Relaxed crystal structures

YZnIn6P8 (F-43m), relaxed in r2SCAN:
{"group": "F-43m", "cell": {"a": 11.81}, "sites": [["Y", "4a", 0, 0, 0], ["Zn", "4b", 0.5, 0.5, 0.5], ["In", "24g", -0.0024, 0.25, 0.25], ["P", "16e", 0.13, 0.13, 0.13], ["P", "16e", 0.6194, 0.6194, 0.6194]]}

YIn7P8 (F-43m), relaxed in r2SCAN:
{"group": "F-43m", "cell": {"a": 11.926}, "sites": [["Y", "4a", 0, 0, 0], ["In", "4b", 0.5, 0.5, 0.5], ["In", "24g", 0.0006, 0.25, 0.25], ["P", "16e", 0.1291, 0.1291, 0.1291], ["P", "16e", 0.6251, 0.6251, 0.6251]]}

YAl6SiP8 (P3m1), relaxed in r2SCAN:
{"group": "P3m1", "cell": {"a": 3.884, "c": 25.293}, "sites": [["Y", "1a", 0, 0, 0], ["P", "1b", "1/3", "2/3", 0.0764], ["Al", "1c", "2/3", "1/3", 0.1095], ["P", "1c", "2/3", "1/3", 0.2025], ["Al", "1a", 0, 0, 0.2332], ["P", "1a", 0, 0, 0.3269], ["Al", "1b", "1/3", "2/3", 0.3579], ["P", "1b", "1/3", "2/3", 0.4517], ["Al", "1c", "2/3", "1/3", 0.4827], ["P", "1c", "2/3", "1/3", 0.5766], ["Al", "1a", 0, 0, 0.6074], ["P", "1a", 0, 0, 0.7014], ["Al", "1b", "1/3", "2/3", 0.7319], ["P", "1b", "1/3", "2/3", 0.8262], ["Si", "1c", "2/3", "1/3", 0.8562], ["P", "1c", "2/3", "1/3", 0.9414]]}

YZn2Al6P8 (P3m1), relaxed in r2SCAN:
{"group": "P3m1", "cell": {"a": 3.909, "c": 25.623}, "sites": [["Y", "1a", 0, 0, 0], ["P", "1b", "1/3", "2/3", 0.0701], ["Al", "1c", "2/3", "1/3", 0.1004], ["P", "1c", "2/3", "1/3", 0.192], ["Al", "1a", 0, 0, 0.2219], ["P", "1a", 0, 0, 0.3143], ["Al", "1b", "1/3", "2/3", 0.3448], ["P", "1b", "1/3", "2/3", 0.4372], ["Al", "1c", "2/3", "1/3", 0.4677], ["P", "1c", "2/3", "1/3", 0.5601], ["Al", "1a", 0, 0, 0.5905], ["P", "1a", 0, 0, 0.6831], ["Al", "1b", "1/3", "2/3", 0.7132], ["P", "1b", "1/3", "2/3", 0.8053], ["Zn", "1c", "2/3", "1/3", 0.8224], ["Zn", "1b", "1/3", "2/3", 0.9017], ["P", "1c", "2/3", "1/3", 0.9317]]}

YZn4Al4P8 (P-3m1), relaxed in r2SCAN:
{"group": "P-3m1", "cell": {"a": 3.905, "c": 25.599}, "sites": [["Y", "1a", 0, 0, 0], ["P", "2d", "1/3", "2/3", 0.066], ["Zn", "2d", "2/3", "1/3", 0.1016], ["P", "2d", "2/3", "1/3", 0.1923], ["Al", "2c", 0, 0, 0.2214], ["P", "2c", 0, 0, 0.3149], ["Al", "2d", "1/3", "2/3", 0.3447], ["P", "2d", "1/3", "2/3", 0.4376], ["Zn", "2d", "2/3", "1/3", 0.4598]]}

YZn2Ga6P8 (R-3m), relaxed in r2SCAN:
{"group": "R-3m", "cell": {"a": 3.87, "c": 79.414}, "sites": [["Y", "3a", 0, 0, 0], ["P", "6c", 0, 0, 0.3119], ["Zn", "6c", 0, 0, 0.3662], ["P", "6c", 0, 0, 0.3955], ["Ga", "6c", 0, 0, 0.0717], ["P", "6c", 0, 0, 0.1017], ["Ga", "6c", 0, 0, 0.222], ["P", "6c", 0, 0, 0.192], ["Ga", "6c", 0, 0, 0.4842]]}

YZn2Al6P8 (R-3m), relaxed in r2SCAN:
{"group": "R-3m", "cell": {"a": 3.892, "c": 79.792}, "sites": [["Y", "3a", 0, 0, 0], ["P", "6c", 0, 0, 0.3121], ["Zn", "6c", 0, 0, 0.366], ["P", "6c", 0, 0, 0.3952], ["Al", "6c", 0, 0, 0.0711], ["P", "6c", 0, 0, 0.1012], ["Al", "6c", 0, 0, 0.2226], ["P", "6c", 0, 0, 0.1926], ["Al", "6c", 0, 0, 0.4834]]}

YBe4Al4P8 (P-3m1), relaxed in r2SCAN:
{"group": "P-3m1", "cell": {"a": 3.77, "c": 24.827}, "sites": [["Y", "1a", 0, 0, 0], ["P", "2d", "1/3", "2/3", 0.0709], ["Be", "2d", "2/3", "1/3", 0.0982], ["P", "2d", "2/3", "1/3", 0.1844], ["Al", "2c", 0, 0, 0.2183], ["P", "2c", 0, 0, 0.3142], ["Al", "2d", "1/3", "2/3", 0.3479], ["P", "2d", "1/3", "2/3", 0.443], ["Be", "2d", "2/3", "1/3", 0.4674]]}

YZn4Al4P8 (P3m1), relaxed in r2SCAN:
{"group": "P3m1", "cell": {"a": 3.903, "c": 25.62}, "sites": [["Y", "1a", 0, 0, 0], ["P", "1b", "1/3", "2/3", 0.0654], ["Zn", "1c", "2/3", "1/3", 0.1012], ["P", "1c", "2/3", "1/3", 0.1918], ["Al", "1a", 0, 0, 0.221], ["P", "1a", 0, 0, 0.3142], ["Al", "1b", "1/3", "2/3", 0.3441], ["P", "1b", "1/3", "2/3", 0.437], ["Al", "1c", "2/3", "1/3", 0.4671], ["P", "1c", "2/3", "1/3", 0.56], ["Al", "1a", 0, 0, 0.5902], ["P", "1a", 0, 0, 0.6827], ["Zn", "1b", "1/3", "2/3", 0.706], ["Zn", "1a", 0, 0, 0.7863], ["P", "1b", "1/3", "2/3", 0.8076], ["Zn", "1b", "1/3", "2/3", 0.8989], ["P", "1c", "2/3", "1/3", 0.9332]]}
